Relaxed surfaces of CeCo5P3 (P4/mmm)

Miller indices refer to the conventional cell with roughly a = 3.9 Å, c = 7.3 Å. A slab's termination, or an adsorbate's site, needn't be the most stable one. Unless it was free, the lattice is the bulk crystal's, which may come from another functional.

A (001) slab (CeCo5P3, net moment 6 μB), relaxed in RPBE with the first 4 atoms held:
9
Lattice="3.9148 0 0 0 3.9148 0 0 0 22.0475" pbc="T T F"
Ce 0 0 6.799
P 1.957 1.957 7.821
Co 1.957 0 9.072
Co 0 1.957 9.072
P 0 0 10.545
Co 1.957 1.957 10.454
Co 1.957 0 11.837
Co 0 1.957 11.837
P 1.957 1.957 12.928

A (001) slab (CeCo5P3, net moment 3.7 μB), relaxed in RPBE with the first 5 atoms held:
9
Lattice="3.9148 0 0 0 3.9148 0 0 0 22.0475" pbc="T T F"
P 1.957 1.957 6.65
Co 1.957 0 7.745
Co 0 1.957 7.745
P 0 0 9.088
Co 1.957 1.957 9.088
Co 1.957 0 10.525
Co 0 1.957 10.525
P 1.957 1.957 11.748
Ce 0 0 12.774

A (001) slab with H added as an adsorbate (Ce2Co10HP6, net moment 8 μB), relaxed in RPBE with the first 10 atoms held:
19
Lattice="3.9148 3.9148 0 -3.9148 3.9148 0 0 0 22.0475" pbc="T T F"
P -1.957 1.957 6.65
P 1.957 1.957 6.65
Co 0 1.957 7.745
Co -1.957 3.915 7.745
Co 1.957 3.915 7.745
Co 0 5.872 7.745
P 0 0 9.088
Co -1.957 1.957 9.088
Co 1.957 1.957 9.088
P 0 3.915 9.088
Co 0 1.957 10.484
Co -1.957 3.915 10.523
Co 1.957 3.915 10.523
Co 0 5.872 10.537
P -1.909 1.957 11.743
P 1.909 1.957 11.743
Ce 0 4.027 12.817
Ce 0 7.718 12.817
H 0 5.872 14.282
